Relaxed point defects in Sc3GaN (Pm-3m)

Each is one defect in a periodic cell, named by the atoms that it adds and removes. Nearby atoms may have rearranged, and its site needn't be the most stable one. Unless it was free, the lattice is the bulk crystal's, which may come from another functional.

One Sc vacancy (Ga10N10Sc29), relaxed in r2SCAN:
49
Lattice="8.7378 -4.3689 0 4.3689 8.7378 0 0 4.3689 8.7378" pbc="T T T"
Sc 6.685 -2.183 0.042
Ga 4.37 -0.007 0.007
Sc 6.613 2.171 0.002
Ga 4.363 4.346 0.007
Sc 6.557 6.568 0.003
Sc 2.016 2.178 0.054
Sc 6.744 -0.04 2.178
Sc 4.38 2.123 2.163
N 2.257 2.18 2.188
N 6.575 2.17 2.184
N 10.922 2.184 2.184
Sc 8.765 2.299 2.215
Sc 2.022 4.32 2.186
Sc 6.553 4.369 2.184
Sc 11.084 4.418 2.183
Sc 4.342 6.439 2.154
N 6.532 6.568 2.185
Sc 8.727 6.614 2.206
N 10.85 6.558 2.181
Sc 6.363 8.777 2.191
Sc 2.053 2.183 4.327
Sc 11.09 6.56 4.315
Ga 4.368 0.007 4.362
Ga 8.746 0.064 4.426
Sc 6.55 2.169 4.366
Ga 4.36 4.353 4.377
Ga 8.744 4.392 4.361
Sc 2.217 6.549 4.376
Sc 6.494 6.567 4.367
Ga 4.362 8.667 4.445
Sc 8.739 2.214 6.498
Sc 8.756 6.573 6.462
N 10.935 6.557 6.52
Sc 6.548 8.733 6.542
N 6.55 10.912 6.537
Sc 6.582 0.005 6.551
Sc 4.369 2.184 6.553
N 6.557 2.195 6.57
Sc 2.156 4.364 6.556
Sc 6.558 4.374 6.565
Sc 10.922 4.369 6.553
N 2.172 6.55 6.587
Sc 4.351 6.534 6.645
N 6.553 6.553 6.553
Sc 4.368 10.893 6.609
Ga 8.744 4.44 8.662
Sc 10.89 6.558 8.731
Ga 8.747 8.754 8.73
Ga 4.36 13.043 8.681

One N vacancy (Ga10N9Sc30), relaxed in r2SCAN:
49
Lattice="8.7378 -4.3689 0 4.3689 8.7378 0 0 4.3689 8.7378" pbc="T T T"
Ga 0.006 0.008 0.006
Ga 4.362 0.008 0.006
Ga 8.745 -0.006 0.004
Ga 4.362 4.36 0.006
N 6.552 -2.183 2.185
Sc 8.704 -2.187 2.184
Sc 6.553 0 2.184
Sc 4.403 2.187 2.185
N 6.555 2.183 2.184
Sc 8.735 2.19 2.185
N 10.923 2.187 2.184
Sc 2.181 4.403 2.186
Sc 6.558 4.372 2.182
Sc 10.917 4.366 2.187
Sc 8.741 6.548 2.183
Sc 4.369 6.553 2.184
N 6.552 6.551 2.184
Sc 6.557 8.704 2.183
Ga 4.361 0.006 4.365
Ga 8.745 -0.008 4.362
Sc 2.184 2.183 4.405
Sc 6.555 2.187 4.371
Sc 10.921 2.188 4.372
Ga 4.363 4.361 4.363
Ga 8.737 4.369 4.37
Sc 6.557 6.549 4.371
Sc 10.918 6.553 4.372
Ga 4.376 8.746 4.363
Sc 10.922 4.371 6.55
Sc 4.371 6.553 6.548
Sc 6.552 0 6.552
Sc 4.372 2.182 6.556
N 6.553 2.184 6.553
Sc 8.735 2.186 6.55
Sc 2.184 4.369 6.553
Sc 6.554 4.369 6.555
N 2.185 6.553 6.55
N 6.553 6.553 6.553
Sc 8.738 6.553 6.553
N 10.923 6.554 6.553
Sc 6.554 8.736 6.557
Sc 4.366 10.923 6.558
N 6.553 10.923 6.557
Sc 6.551 2.181 8.735
Sc 2.185 6.555 8.702
Sc 6.558 6.554 8.735
Sc 10.918 6.558 8.736
Ga 8.739 8.737 8.736
Sc 6.555 10.918 8.735
